Relaxed crystal structures

Mn5Co (Cmmm), relaxed in r2SCAN:
{"group": "Cmmm", "cell": {"a": 4.245, "b": 9.044, "c": 4.243}, "sites": [["Mn", "2a", 0, 0, 0], ["Mn", "4i", 0, 0.3375, 0], ["Mn", "4j", 0, 0.1666, 0.5], ["Co", "2c", 0.5, 0, 0.5]]}
